Relaxed structures from a DFT study of AlH3 adsorbed on Al-terminated γ-TiAl(110)

They can include metastable forms and reference structures, such as a clean host or a free molecule. Learned potentials proposed many of the starting structures, and made any amorphous part.

A slab (Al49H3Ti36), relaxed in rev-vdW-DF2 with the first 48 atoms held:
88
Lattice="12.1905 0 0 -4.0635 11.2331 0 0 0 25" pbc="T T F"
Al 0 1.404 6
Al 4.064 1.404 6
Al 8.127 1.404 6
Al 0 4.212 6
Al 4.064 4.212 6
Al 8.127 4.212 6
Al 0 7.021 6
Al 4.064 7.021 6
Al 8.127 7.021 6
Al 0 9.829 6
Al 4.064 9.829 6
Al 8.127 9.829 6
Ti 2.032 0 7.404
Ti 6.095 0 7.404
Ti 10.159 0 7.404
Ti 2.032 2.808 7.404
Ti 6.095 2.808 7.404
Ti 10.159 2.808 7.404
Ti -2.032 5.617 7.404
Ti 2.032 5.617 7.404
Ti 6.095 5.617 7.404
Ti -2.032 8.425 7.404
Ti 2.032 8.425 7.404
Ti 6.095 8.425 7.404
Al 0 1.404 8.808
Al 4.064 1.404 8.808
Al 8.127 1.404 8.808
Al 0 4.212 8.808
Al 4.064 4.212 8.808
Al 8.127 4.212 8.808
Al 0 7.021 8.808
Al 4.064 7.021 8.808
Al 8.127 7.021 8.808
Al 0 9.829 8.808
Al 4.064 9.829 8.808
Al 8.127 9.829 8.808
Ti 2.032 0 10.212
Ti 6.095 0 10.212
Ti 10.159 0 10.212
Ti 2.032 2.808 10.212
Ti 6.095 2.808 10.212
Ti 10.159 2.808 10.212
Ti -2.032 5.617 10.212
Ti 2.032 5.617 10.212
Ti 6.095 5.617 10.212
Ti -2.032 8.425 10.212
Ti 2.032 8.425 10.212
Ti 6.095 8.425 10.212
Al 0.009 1.407 11.633
Al 4.056 1.385 11.631
Al 8.126 1.424 11.635
Al 0.002 4.235 11.647
Al 4.067 4.195 11.612
Al 8.135 4.222 11.641
Al 4.07 7.025 11.604
Al -0.009 9.807 11.648
Al 8.133 9.819 11.641
Al 4.057 9.859 11.611
Al -0.004 7.013 11.655
Al 8.12 7.016 11.657
Ti 6.09 0.006 13.044
Ti 10.155 0.035 13.028
Ti 2.047 2.794 13.03
Ti 6.056 2.793 13.048
Ti 10.192 2.832 13.025
Ti 2.121 5.611 13.011
Ti 6.054 5.605 13.027
Ti 2.103 8.436 13.025
Ti 6.024 8.475 12.999
Ti -2.06 8.37 13.14
Ti -2.034 11.193 13.054
Ti 10.125 5.636 13.243
Al 8.031 4.201 14.342
Al 0.195 7.021 14.339
Al 0.007 1.414 14.363
Al 4.053 1.374 14.366
Al 8.135 1.433 14.35
Al 0.091 4.217 14.351
Al 4.063 4.196 14.359
Al 4.089 7.033 14.363
Al 0.025 9.795 14.365
Al 8.084 9.839 14.351
Al 4.069 9.873 14.359
Al 7.75 7.101 14.519
H 9.594 5.21 14.993
Al -2.164 6.954 15.667
H 8.276 6.917 16.136
H -1.557 7.006 17.143

A slab (Al49H3Ti36), relaxed in rev-vdW-DF2 with the first 48 atoms held:
88
Lattice="12.1905 0 0 -4.0635 11.2331 0 0 0 25" pbc="T T F"
Al 0 1.404 6
Al 4.064 1.404 6
Al 8.127 1.404 6
Al 0 4.212 6
Al 4.064 4.212 6
Al 8.127 4.212 6
Al 0 7.021 6
Al 4.064 7.021 6
Al 8.127 7.021 6
Al 0 9.829 6
Al 4.064 9.829 6
Al 8.127 9.829 6
Ti 2.032 0 7.404
Ti 6.095 0 7.404
Ti 10.159 0 7.404
Ti 2.032 2.808 7.404
Ti 6.095 2.808 7.404
Ti 10.159 2.808 7.404
Ti -2.032 5.617 7.404
Ti 2.032 5.617 7.404
Ti 6.095 5.617 7.404
Ti -2.032 8.425 7.404
Ti 2.032 8.425 7.404
Ti 6.095 8.425 7.404
Al 0 1.404 8.808
Al 4.064 1.404 8.808
Al 8.127 1.404 8.808
Al 0 4.212 8.808
Al 4.064 4.212 8.808
Al 8.127 4.212 8.808
Al 0 7.021 8.808
Al 4.064 7.021 8.808
Al 8.127 7.021 8.808
Al 0 9.829 8.808
Al 4.064 9.829 8.808
Al 8.127 9.829 8.808
Ti 2.032 0 10.212
Ti 6.095 0 10.212
Ti 10.159 0 10.212
Ti 2.032 2.808 10.212
Ti 6.095 2.808 10.212
Ti 10.159 2.808 10.212
Ti -2.032 5.617 10.212
Ti 2.032 5.617 10.212
Ti 6.095 5.617 10.212
Ti -2.032 8.425 10.212
Ti 2.032 8.425 10.212
Ti 6.095 8.425 10.212
Al 0.001 1.407 11.633
Al 4.063 1.407 11.636
Al 8.127 1.402 11.632
Al -0.002 4.215 11.636
Al 4.065 4.211 11.639
Al 8.132 4.212 11.639
Al -0.002 7.018 11.636
Al 4.065 7.021 11.639
Al 8.132 7.022 11.64
Al 0.001 9.827 11.635
Al 4.062 9.826 11.635
Al 8.128 9.831 11.633
Ti 6.089 0.001 13.043
Ti 10.158 0.003 13.035
Ti 10.171 2.81 13.037
Ti -2.019 8.422 13.041
Ti -2.024 11.229 13.042
Ti 2.023 2.813 13.056
Ti 6.104 2.808 13.063
Ti 2.035 5.616 13.059
Ti 6.094 5.616 13.053
Ti 10.142 5.618 13.076
Ti 2.026 8.42 13.055
Ti 6.101 8.425 13.062
Al 0 1.405 14.367
Al 4.064 1.407 14.362
Al 8.129 1.388 14.353
Al 0.003 4.214 14.369
Al 4.072 4.214 14.375
Al 0.006 7.016 14.368
Al 4.074 7.02 14.376
Al 0.001 9.828 14.37
Al 4.065 9.828 14.359
Al 8.129 9.844 14.353
Al 8.035 4.167 14.505
Al 8.036 7.068 14.503
Al 9.788 5.616 15.833
H 8.511 4.396 16.162
H 8.506 6.831 16.16
H -1.52 5.621 17.164

A slab (Al49H3Ti36), relaxed in rev-vdW-DF2 with the first 48 atoms held:
88
Lattice="12.1905 0 0 -4.0635 11.2331 0 0 0 25" pbc="T T F"
Al 0 1.404 6
Al 4.064 1.404 6
Al 8.127 1.404 6
Al 0 4.212 6
Al 4.064 4.212 6
Al 8.127 4.212 6
Al 0 7.021 6
Al 4.064 7.021 6
Al 8.127 7.021 6
Al 0 9.829 6
Al 4.064 9.829 6
Al 8.127 9.829 6
Ti 2.032 0 7.404
Ti 6.095 0 7.404
Ti 10.159 0 7.404
Ti 2.032 2.808 7.404
Ti 6.095 2.808 7.404
Ti 10.159 2.808 7.404
Ti -2.032 5.617 7.404
Ti 2.032 5.617 7.404
Ti 6.095 5.617 7.404
Ti -2.032 8.425 7.404
Ti 2.032 8.425 7.404
Ti 6.095 8.425 7.404
Al 0 1.404 8.808
Al 4.064 1.404 8.808
Al 8.127 1.404 8.808
Al 0 4.212 8.808
Al 4.064 4.212 8.808
Al 8.127 4.212 8.808
Al 0 7.021 8.808
Al 4.064 7.021 8.808
Al 8.127 7.021 8.808
Al 0 9.829 8.808
Al 4.064 9.829 8.808
Al 8.127 9.829 8.808
Ti 2.032 0 10.212
Ti 6.095 0 10.212
Ti 10.159 0 10.212
Ti 2.032 2.808 10.212
Ti 6.095 2.808 10.212
Ti 10.159 2.808 10.212
Ti -2.032 5.617 10.212
Ti 2.032 5.617 10.212
Ti 6.095 5.617 10.212
Ti -2.032 8.425 10.212
Ti 2.032 8.425 10.212
Ti 6.095 8.425 10.212
Al 0.004 1.409 11.633
Al 4.058 1.395 11.634
Al 8.129 1.406 11.633
Al 0.002 4.227 11.64
Al 4.061 4.212 11.633
Al 8.128 4.212 11.634
Al 4.069 7.014 11.636
Al 8.121 7.014 11.636
Al -0.001 9.813 11.649
Al 4.066 9.831 11.628
Al 8.126 9.831 11.629
Al 0.001 7.031 11.658
Ti 10.164 0.007 13.03
Ti 2.024 2.816 13.047
Ti 6.087 2.794 13.016
Ti 10.176 2.823 13.047
Ti 6.094 8.418 13.007
Ti -2.032 11.222 13.048
Ti 2.028 11.223 13.045
Ti 2.049 5.636 13.076
Ti 6.094 5.606 13.054
Ti 10.142 5.636 13.075
Ti -2.096 8.416 13.097
Ti 2.098 8.416 13.095
Al 4.055 4.201 14.347
Al 8.131 4.198 14.346
Al -0.001 1.411 14.358
Al 4.061 1.401 14.36
Al 8.131 1.417 14.352
Al 0.004 4.232 14.371
Al 0.002 7.035 14.383
Al 0 9.811 14.363
Al 8.102 9.85 14.363
Al 4.09 9.855 14.363
Al 4.037 7.041 14.557
Al 8.153 7.039 14.556
Al 6.095 5.95 15.833
H 4.703 7.009 16.188
H 7.487 7.012 16.186
H 6.096 4.966 17.091
